Relaxed surfaces of ZrY2N3 (I4/mmm)

Miller indices refer to the conventional cell with roughly a = 3.4 Å, c = 14.4 Å. A slab's termination, or an adsorbate's site, needn't be the most stable one. Unless it was free, the lattice is the bulk crystal's, which may come from another functional.

A (001) slab (6 N, 4 Y and 2 Zr atoms), relaxed in r2SCAN:
12
Lattice="3.3844 0 0 0 3.3844 0 0 0 27.1656" pbc="T T F"
Y 0 0 7.7
N 1.692 1.692 7.801
N 0 0 9.98
Zr 1.692 1.692 10.036
N 1.692 1.692 12.289
Y 0 0 12.378
Y 1.692 1.692 14.787
N 0 0 14.876
Zr 0 0 17.129
N 1.692 1.692 17.186
N 0 0 19.365
Y 1.692 1.692 19.465

A (110) slab (15 N, 10 Y and 5 Zr atoms), relaxed in r2SCAN:
30
Lattice="4.7863 0 0 -2.3931 7.151 0 0 0 24.8726" pbc="T T F"
Y 2.393 2.32 7.65
Y 0 4.831 7.65
N 0 2.222 7.656
N 2.393 4.929 7.656
N 2.393 0 7.824
Zr 0 0 7.913
N 2.393 2.303 9.985
N 0 4.848 9.985
N 0 0 10.063
Zr 2.393 0 10.083
Y 0 2.393 10.058
Y 2.393 4.758 10.058
Zr 0 0 12.436
N 2.393 0 12.436
N 0 2.301 12.436
Y 2.393 2.36 12.436
Y 0 4.791 12.436
N 2.393 4.85 12.436
N 0 0 14.809
Zr 2.393 0 14.79
Y 0 2.393 14.814
Y 2.393 4.758 14.814
N 2.393 2.303 14.887
N 0 4.848 14.887
Zr 0 0 16.96
N 2.393 0 17.049
N 0 2.222 17.217
Y 2.393 2.32 17.223
Y 0 4.831 17.223
N 2.393 4.929 17.217
